Relaxed structures from a DFT study of the threading screw (c-type) dislocation in InN (P63mc)

They can include metastable forms and reference structures, such as a clean host or a free molecule. Learned potentials proposed many of the starting structures, and made any amorphous part.

A clean dipole's atoms and cell (168 In and 168 N atoms), relaxed in r2SCAN:
336
Lattice="19.4629 -21.4756 2.7989 23.1627 21.4756 -3.195 0 0 5.722" pbc="T T T"
N 27.837 14.866 -1.865
N 19.002 11.745 -1.755
N 26.072 11.766 -1.831
N 17.233 14.827 -1.796
N 22.536 11.751 -1.707
N 20.755 14.845 -1.652
N 24.295 14.85 -1.675
In 29.662 9.728 -1.451
N 22.516 17.933 -1.458
N 26.064 17.938 -1.531
In 27.879 12.793 -1.254
In 15.421 9.69 -1.239
In 27.887 6.667 -1.13
In 26.105 9.721 -1.126
In 17.199 12.765 -1.149
In 17.209 6.643 -0.975
In 18.986 9.704 -1.035
In 22.551 9.706 -0.991
In 20.757 12.777 -1.017
In 24.317 12.782 -1.049
In 26.088 15.847 -1.001
In 18.965 15.852 -0.97
In 24.346 6.636 -0.877
In 22.525 15.846 -0.906
In 20.777 6.644 -0.839
N 36.674 3.67 -0.686
In 20.736 18.915 -0.7
In 24.296 18.907 -0.699
In 18.994 3.592 -0.606
In 22.552 3.584 -0.55
In 26.105 3.557 -0.632
N 4.739 3.614 -0.326
N 33.065 3.759 -0.283
In 20.785 0.531 -0.201
In 24.314 0.514 -0.156
In 38.463 2.562 -0.2
In 34.904 2.618 -0.071
N 34.928 6.756 -0.129
In 27.862 0.449 -0.047
N 8.33 3.599 0.047
In 22.505 -2.549 0.177
N 11.47 -0.602 0.204
In 2.93 2.539 0.184
In 26.031 -2.571 0.336
In 15.433 -2.517 0.342
In 6.462 2.523 0.347
In 36.734 5.645 0.272
N 33.124 9.767 0.265
N 10.155 6.583 0.445
N 31.451 -3.602 0.47
N 10.606 0.096 0.509
N 31.315 6.678 0.472
N 11.922 9.671 0.615
N 33.172 -6.671 0.697
In 29.523 -2.649 0.731
In 33.24 5.71 0.713
N 29.593 9.745 0.722
In 27.78 -5.685 0.759
N 9.887 -3.528 0.8
N 12.013 3.515 0.756
In 13.649 -5.65 0.879
In 8.255 5.65 0.876
N 13.712 6.602 0.881
N 15.466 9.686 0.934
N 27.832 12.817 0.919
In 29.568 -8.722 1.03
N 8.187 -6.611 0.953
N 34.936 -3.566 1.018
In 10.045 2.85 1.049
N 27.821 6.648 1.044
N 26.065 9.721 1.047
N 17.23 12.78 1.024
In 11.812 -8.647 1.137
In 11.868 -2.862 1.084
N 33.182 -0.482 1.116
N 29.557 3.587 1.147
In 10.095 8.65 1.131
N 19.004 9.692 1.138
N 24.296 12.799 1.123
In 31.336 -5.641 1.176
In 31.117 0.182 1.218
N 17.236 6.599 1.199
In 31.436 8.714 1.173
N 22.544 9.697 1.183
N 20.764 12.79 1.156
N 18.987 15.887 1.204
N 26.06 15.887 1.171
N 38.434 -3.533 1.276
In 31.61 2.899 1.259
N 15.461 3.502 1.348
N 20.783 6.606 1.335
N 24.328 6.6 1.298
N 22.523 15.881 1.266
In 33.109 -8.72 1.376
In 10.016 -5.607 1.423
N 6.443 -3.506 1.417
In 11.886 5.608 1.379
In 29.659 11.786 1.418
In 33.099 -2.59 1.543
N 36.647 -0.422 1.522
N 26.114 3.491 1.548
In 13.649 8.673 1.497
N 20.748 18.965 1.474
N 24.289 18.958 1.474
In 8.263 -8.676 1.575
In 34.88 -5.648 1.589
N 40.197 -0.459 1.612
N 19.006 3.526 1.569
N 22.559 3.522 1.625
In 29.659 5.679 1.566
In 27.884 8.722 1.622
In 15.424 11.743 1.592
In 26.099 11.773 1.717
In 27.874 14.84 1.683
N 8.128 -0.334 1.765
N 13.717 0.336 1.753
In 15.427 5.612 1.828
In 17.205 8.681 1.778
In 18.98 11.751 1.795
In 22.539 11.757 1.842
In 17.196 14.816 1.754
In 6.487 -5.608 1.918
N 17.246 0.452 1.925
In 20.769 8.688 1.907
In 24.333 8.686 1.863
In 20.745 14.827 1.896
In 24.307 14.83 1.874
In 8.232 -2.486 2.009
In 36.637 -2.541 1.956
N 1.113 -0.468 2.011
N 4.633 -0.456 1.964
N 24.307 0.44 2.015
N 20.773 0.46 1.971
In 13.671 2.5 1.971
N 38.466 2.63 1.971
In 26.126 5.61 1.981
In 26.079 17.887 2.017
N 27.852 0.356 2.134
N 34.919 2.721 2.109
In 18.992 5.628 2.056
In 22.559 5.625 2.108
In 22.516 17.891 2.09
N 18.946 -2.604 2.342
N 22.509 -2.613 2.35
In 34.864 0.57 2.251
In 27.906 2.512 2.276
In 17.215 2.576 2.31
N 20.63 -17.866 2.37
N 17.07 -17.844 2.387
In 4.692 -2.571 2.377
In 38.425 0.517 2.392
In 41.97 0.504 2.412
N 2.947 2.606 2.357
In 20.775 2.571 2.413
In 24.335 2.557 2.42
N 36.697 5.71 2.444
N 15.369 -2.633 2.514
N 26.063 -2.64 2.507
N 6.516 2.642 2.518
N 18.871 -14.806 2.615
N 22.437 -14.822 2.647
N 20.709 -5.66 2.598
N 15.306 -14.771 2.743
N 20.673 -11.764 2.737
N 24.276 -5.684 2.676
N 17.141 -5.648 2.708
N 24.242 -11.784 2.829
N 17.105 -11.744 2.811
N 18.906 -8.703 2.761
N 22.475 -8.722 2.753
In 15.503 -0.491 2.759
In 19.01 -0.492 2.774
In 22.53 -0.504 2.803
In 2.874 0.498 2.807
In 6.369 0.504 2.783
N 26.008 -14.824 2.851
N 26.048 -8.762 2.91
N 15.339 -8.684 2.949
N 27.826 -5.728 2.927
N 29.601 -2.745 2.907
In 26.046 -0.515 2.904
In 36.73 3.591 2.861
N 33.164 5.802 2.891
In 18.844 -18.927 2.957
N 8.324 5.661 3.047
N 27.836 -11.806 3.075
N 13.541 -11.689 3.059
N 13.568 -5.649 3.05
In 20.728 -3.568 3.119
In 9.667 0.493 3.139
In 20.642 -15.866 3.234
N 29.619 -8.73 3.204
In 17.198 -3.553 3.21
In 24.257 -3.591 3.198
N 11.831 -2.618 3.2
In 12.226 -0.477 3.213
N 10.055 2.643 3.161
In 4.694 3.565 3.223
In 17.099 -15.849 3.27
N 11.748 -8.631 3.314
In 29.555 -0.63 3.294
In 33.221 3.689 3.29
N 10.149 8.639 3.306
In 24.184 -15.867 3.353
In 18.894 -12.788 3.412
In 22.437 -12.799 3.43
In 20.687 -9.72 3.441
In 22.475 -6.653 3.365
In 18.942 -6.637 3.379
N 31.407 -5.636 3.351
In 35.016 6.721 3.421
N 31.36 8.706 3.35
In 17.148 -9.708 3.531
In 24.227 -9.737 3.522
N 33.158 -8.712 3.55
In 26.005 -6.696 3.528
In 27.751 -3.65 3.47
In 15.348 -12.759 3.562
In 25.99 -12.787 3.609
In 15.414 -6.635 3.588
N 9.971 -5.536 3.602
In 13.704 -3.587 3.606
In 8.189 3.597 3.593
N 11.925 5.542 3.556
N 29.601 11.778 3.593
N 8.204 -8.634 3.75
N 33.181 -2.493 3.722
N 29.592 5.56 3.748
N 13.694 8.637 3.671
In 13.591 -9.66 3.796
In 27.795 -9.747 3.75
In 29.569 -6.669 3.845
N 34.926 -5.608 3.764
N 27.839 8.675 3.797
In 33.202 9.742 3.812
N 15.467 11.729 3.765
In 11.824 -12.719 3.889
In 11.823 -6.588 4.006
In 31.321 -3.587 4.017
N 31.773 1.142 4.044
N 15.476 5.575 3.999
In 10.078 6.594 3.986
In 31.452 6.655 4.017
N 17.238 8.657 3.95
N 24.315 8.656 4.037
In 31.337 -9.745 4.076
N 6.431 -5.564 4.091
N 36.675 -2.481 4.135
N 20.777 8.661 4.079
In 10.042 -9.677 4.195
In 33.106 -6.668 4.247
N 8.169 -2.436 4.197
N 13.74 2.467 4.15
N 26.093 5.548 4.16
N 19.012 5.582 4.229
In 11.868 9.678 4.163
In 10.044 -3.499 4.325
In 11.851 3.507 4.28
N 22.554 5.577 4.281
N 34.974 0.679 4.441
In 13.637 6.613 4.427
In 8.272 -6.61 4.499
N 4.665 -2.506 4.549
N 27.815 2.386 4.469
N 17.239 2.506 4.482
In 34.883 -3.604 4.565
N 38.459 0.587 4.565
N 41.979 0.56 4.583
N 20.778 2.51 4.586
N 24.312 2.485 4.594
In 33.286 -0.581 4.7
In 29.517 3.632 4.724
In 38.418 -3.574 4.822
N 31.174 1.773 4.834
N 15.546 -0.606 4.939
N 19.024 -0.559 4.943
In 15.425 3.598 4.894
In 6.493 -3.576 4.961
N 22.551 -0.567 4.974
N 2.877 0.56 4.975
N 6.356 0.61 4.957
N 18.85 -18.87 5.129
N 26.092 -0.603 5.079
In 36.674 -0.49 5.064
In 40.207 -0.516 5.16
N 20.727 -3.61 5.291
In 8.171 -0.468 5.327
In 13.774 0.524 5.314
N 17.087 -15.796 5.442
N 20.651 -15.817 5.405
N 17.155 -3.605 5.383
N 24.288 -3.636 5.37
N 29.684 -0.704 5.442
N 24.22 -15.816 5.523
N 18.922 -6.652 5.549
N 22.489 -6.671 5.535
In 4.636 -0.541 5.515
In 17.27 0.549 5.475
N 18.886 -12.755 5.582
N 22.454 -12.771 5.6
N 20.687 -9.711 5.611
N 27.826 -3.689 5.641
In 1.114 -0.526 5.562
N 15.314 -12.721 5.734
N 17.119 -9.693 5.701
N 24.254 -9.733 5.691
N 26.048 -6.712 5.698
N 26.031 -12.772 5.78
N 15.358 -6.64 5.758
N 13.571 -3.605 5.779
In 17.087 -17.896 5.936
In 20.622 -17.909 5.92
N 27.842 -9.753 5.924
In 18.965 -2.532 5.891
N 13.537 -9.64 5.968
N 29.637 -6.686 6.019
N 11.768 -12.68 6.058
In 20.715 -5.612 6.149
In 18.879 -14.832 6.166
In 22.415 -14.84 6.199
N 31.393 -9.76 6.25
N 11.743 -6.581 6.187
In 24.255 -5.638 6.226
In 15.347 -14.806 6.292
In 20.672 -11.762 6.289
In 18.925 -8.681 6.313
In 22.465 -8.696 6.304
In 17.182 -5.599 6.261
In 25.951 -14.827 6.401
In 17.134 -11.75 6.363
In 24.213 -11.775 6.381
N 9.977 -9.669 6.37
In 15.388 -8.676 6.502
In 26.013 -8.735 6.462
In 27.786 -11.797 6.623
In 13.598 -11.702 6.609

A clean dipole's atoms and cell (168 In and 168 N atoms), relaxed in r2SCAN:
336
Lattice="19.4074 -21.464 2.8027 23.201 21.464 -3.193 0 0 5.722" pbc="T T T"
N 27.846 14.844 -1.865
N 26.082 11.751 -1.827
N 17.253 14.821 -1.79
N 19.018 11.741 -1.75
N 22.549 11.742 -1.702
N 24.309 14.836 -1.672
N 20.773 14.837 -1.647
N 22.538 17.923 -1.455
N 26.077 17.921 -1.531
In 29.675 9.722 -1.443
In 27.891 12.777 -1.25
In 15.434 9.685 -1.233
In 27.894 6.661 -1.12
In 26.116 9.71 -1.119
In 17.216 12.759 -1.143
In 17.221 6.644 -0.969
In 19 9.701 -1.029
In 22.564 9.699 -0.984
In 20.774 12.771 -1.011
In 24.332 12.771 -1.044
In 18.986 15.845 -0.965
In 26.105 15.832 -1
In 24.354 6.629 -0.869
In 22.545 15.837 -0.901
In 20.786 6.641 -0.832
N 36.674 3.671 -0.678
In 20.764 18.907 -0.696
In 24.32 18.896 -0.697
In 19 3.593 -0.6
In 26.103 3.552 -0.623
In 22.553 3.58 -0.542
N 4.773 3.596 -0.329
N 33.063 3.756 -0.275
In 20.77 0.528 -0.194
In 38.464 2.565 -0.193
In 24.298 0.509 -0.147
In 34.905 2.62 -0.062
N 34.935 6.754 -0.121
In 27.845 0.445 -0.037
N 8.39 3.558 0.033
In 22.474 -2.551 0.185
In 2.958 2.533 0.181
In 26.002 -2.574 0.345
In 15.377 -2.49 0.336
In 6.508 2.502 0.332
In 36.742 5.646 0.281
N 33.135 9.761 0.273
N 10.802 0.523 0.353
N 10.173 6.582 0.441
N 31.424 -3.602 0.48
N 31.322 6.671 0.483
N 11.936 9.667 0.619
N 33.138 -6.667 0.708
In 29.496 -2.651 0.74
In 33.248 5.708 0.722
N 29.604 9.735 0.729
In 27.746 -5.686 0.769
N 9.855 -3.516 0.793
N 12.037 3.538 0.752
In 13.589 -5.584 0.88
In 8.301 5.593 0.866
N 13.725 6.607 0.885
N 15.48 9.685 0.94
N 27.841 12.794 0.921
In 29.53 -8.722 1.04
N 8.171 -6.605 0.953
N 34.908 -3.563 1.027
In 10.103 2.702 1.012
N 17.246 12.776 1.03
In 11.784 -8.631 1.14
In 11.784 -2.665 1.051
N 33.166 -0.481 1.126
N 27.828 6.639 1.054
In 10.112 8.636 1.132
N 19.018 9.689 1.144
N 26.075 9.706 1.053
N 24.309 12.786 1.127
In 31.302 -5.64 1.187
N 11.035 -0.31 1.152
In 31.099 0.181 1.222
N 29.558 3.581 1.162
N 17.25 6.603 1.204
In 31.448 8.709 1.182
N 22.556 9.689 1.189
N 20.78 12.783 1.162
N 19.007 15.88 1.209
N 26.072 15.87 1.172
N 38.404 -3.529 1.284
In 31.614 2.896 1.267
N 15.48 3.513 1.349
N 20.793 6.603 1.341
N 24.336 6.591 1.306
N 22.539 15.871 1.27
In 33.07 -8.716 1.386
In 10.001 -5.58 1.418
N 6.403 -3.524 1.406
In 11.897 5.595 1.376
In 29.675 11.778 1.423
N 36.631 -0.418 1.53
In 13.664 8.669 1.502
N 24.307 18.947 1.475
N 20.772 18.957 1.477
In 8.24 -8.665 1.576
In 34.846 -5.644 1.599
In 33.072 -2.588 1.554
N 40.181 -0.456 1.619
N 19.014 3.528 1.574
N 22.56 3.518 1.632
N 26.114 3.484 1.557
In 29.667 5.674 1.578
In 27.896 8.715 1.629
In 15.441 11.739 1.598
In 26.11 11.759 1.722
In 27.884 14.818 1.684
N 8.144 -0.363 1.755
N 13.71 0.353 1.752
In 15.438 5.616 1.831
In 17.219 8.681 1.784
In 18.996 11.747 1.801
In 22.553 11.748 1.848
In 17.217 14.81 1.76
In 6.462 -5.619 1.914
N 17.241 0.458 1.926
In 20.781 8.684 1.914
In 24.343 8.677 1.87
In 20.764 14.82 1.902
In 24.322 14.817 1.878
In 8.201 -2.515 1.998
In 36.61 -2.537 1.965
N 1.112 -0.468 2.01
N 4.629 -0.465 1.957
N 24.293 0.435 2.024
N 20.762 0.458 1.977
In 13.68 2.515 1.965
N 38.468 2.633 1.979
In 26.133 5.604 1.99
In 26.094 17.871 2.018
N 27.838 0.352 2.144
N 34.921 2.722 2.117
In 19.001 5.628 2.063
In 22.565 5.62 2.116
In 22.539 17.881 2.094
N 18.914 -2.603 2.348
In 34.849 0.573 2.26
In 27.904 2.508 2.288
In 17.219 2.579 2.313
N 20.597 -17.858 2.375
N 17.033 -17.832 2.393
In 4.671 -2.579 2.372
N 22.48 -2.617 2.358
In 38.412 0.52 2.4
In 41.957 0.505 2.418
N 2.974 2.603 2.356
In 20.774 2.567 2.42
In 24.332 2.552 2.428
N 15.325 -2.617 2.512
N 26.035 -2.643 2.516
N 6.56 2.619 2.507
N 36.706 5.711 2.452
N 18.842 -14.796 2.622
N 20.677 -5.659 2.606
N 15.276 -14.759 2.749
N 22.414 -14.824 2.653
N 20.645 -11.76 2.745
N 24.243 -5.686 2.685
N 17.106 -5.634 2.715
N 24.218 -11.793 2.836
N 17.075 -11.728 2.819
N 18.875 -8.693 2.769
N 22.446 -8.724 2.761
In 15.485 -0.47 2.758
In 18.993 -0.49 2.779
In 22.513 -0.507 2.811
In 2.88 0.494 2.804
In 6.384 0.476 2.769
N 25.995 -14.844 2.854
N 26.013 -8.762 2.919
N 27.793 -5.728 2.936
N 29.574 -2.745 2.917
In 26.029 -0.519 2.914
In 36.733 3.593 2.869
N 33.171 5.797 2.9
In 18.809 -18.915 2.961
N 15.306 -8.662 2.956
N 8.365 5.615 3.041
N 27.798 -11.804 3.081
N 13.513 -11.678 3.065
N 13.528 -5.623 3.054
In 20.692 -3.566 3.127
N 10.131 2.556 3.149
In 20.614 -15.859 3.239
N 29.579 -8.728 3.213
In 24.226 -3.593 3.206
In 17.148 -3.536 3.213
N 11.768 -2.592 3.194
In 9.632 0.441 3.247
In 4.738 3.542 3.218
In 17.069 -15.837 3.276
N 11.72 -8.623 3.316
In 29.534 -0.631 3.304
In 12.239 -0.474 3.292
In 33.226 3.686 3.298
N 10.166 8.627 3.307
In 24.164 -15.876 3.354
In 18.862 -12.777 3.419
In 22.408 -12.802 3.436
In 20.653 -9.715 3.449
In 22.44 -6.654 3.373
In 18.901 -6.625 3.386
N 31.371 -5.634 3.362
In 35.023 6.72 3.429
N 31.372 8.698 3.359
In 17.111 -9.689 3.538
In 24.195 -9.746 3.529
In 25.971 -6.697 3.536
In 27.723 -3.651 3.479
In 25.964 -12.809 3.614
In 15.319 -12.746 3.569
N 33.118 -8.707 3.559
In 15.368 -6.607 3.594
N 9.942 -5.533 3.598
In 13.633 -3.555 3.6
In 8.265 3.541 3.575
N 11.945 5.535 3.556
N 29.616 11.768 3.598
N 33.152 -2.49 3.733
N 13.709 8.634 3.676
In 27.757 -9.75 3.758
In 13.562 -9.646 3.801
N 8.178 -8.633 3.751
N 34.89 -5.604 3.774
N 29.6 5.552 3.76
N 27.851 8.666 3.804
In 33.212 9.74 3.819
N 15.483 11.725 3.771
In 11.796 -12.708 3.895
In 29.534 -6.668 3.855
In 11.792 -6.577 4.007
In 31.294 -3.586 4.027
N 15.493 5.583 4.002
In 10.101 6.578 3.985
In 31.46 6.65 4.028
N 24.325 8.646 4.044
N 17.253 8.659 3.955
In 31.299 -9.742 4.085
N 6.397 -5.586 4.085
N 36.646 -2.477 4.143
N 31.752 1.14 4.051
N 13.777 2.474 4.144
N 20.789 8.657 4.085
In 10.016 -9.669 4.199
N 8.116 -2.472 4.179
N 26.101 5.54 4.169
N 19.024 5.583 4.234
In 11.882 9.668 4.167
In 33.071 -6.664 4.258
In 10.015 -3.494 4.322
In 11.885 3.496 4.284
N 22.562 5.572 4.289
N 34.957 0.682 4.45
In 13.649 6.607 4.433
In 8.251 -6.605 4.499
N 4.634 -2.513 4.542
N 27.814 2.381 4.48
N 17.254 2.511 4.483
In 34.856 -3.601 4.575
N 38.442 0.59 4.573
N 41.96 0.562 4.589
N 20.783 2.506 4.592
N 24.312 2.479 4.603
In 33.27 -0.579 4.71
In 29.511 3.629 4.741
In 38.388 -3.57 4.831
N 31.159 1.773 4.844
N 15.526 -0.581 4.935
N 19.01 -0.558 4.947
N 6.345 0.593 4.945
In 15.439 3.602 4.896
In 6.455 -3.598 4.954
N 22.537 -0.571 4.982
N 2.87 0.558 4.971
N 18.815 -18.856 5.134
N 26.077 -0.607 5.088
In 36.658 -0.487 5.072
In 40.19 -0.513 5.167
N 20.694 -3.608 5.299
In 8.147 -0.513 5.33
In 13.728 0.53 5.325
N 17.056 -15.784 5.448
N 20.62 -15.809 5.411
N 17.11 -3.585 5.388
N 24.259 -3.638 5.379
N 24.196 -15.823 5.525
N 22.454 -6.672 5.545
N 29.666 -0.708 5.45
In 4.628 -0.55 5.509
In 17.253 0.554 5.476
N 22.423 -12.772 5.607
N 18.852 -12.743 5.59
N 20.651 -9.706 5.62
N 18.88 -6.639 5.558
N 27.799 -3.69 5.65
In 1.112 -0.526 5.561
N 15.285 -12.709 5.741
N 17.079 -9.673 5.71
N 24.221 -9.741 5.7
N 26.014 -6.714 5.707
N 26.003 -12.792 5.786
N 15.304 -6.604 5.767
N 13.493 -3.545 5.781
In 17.053 -17.884 5.942
In 20.595 -17.902 5.925
N 27.805 -9.756 5.932
In 18.927 -2.527 5.896
N 13.509 -9.629 5.973
N 29.603 -6.685 6.029
N 11.741 -12.672 6.064
In 18.85 -14.821 6.173
In 22.393 -14.845 6.203
N 11.715 -6.573 6.185
In 20.679 -5.609 6.157
In 24.22 -5.639 6.235
In 15.318 -14.793 6.298
In 20.642 -11.759 6.296
N 31.355 -9.756 6.259
In 18.889 -8.668 6.32
In 22.433 -8.698 6.313
In 17.136 -5.578 6.266
In 25.939 -14.854 6.402
In 24.188 -11.787 6.387
In 17.101 -11.731 6.37
N 9.953 -9.664 6.374
In 25.977 -8.738 6.47
In 15.347 -8.641 6.508
In 27.75 -11.802 6.63
In 13.569 -11.687 6.615
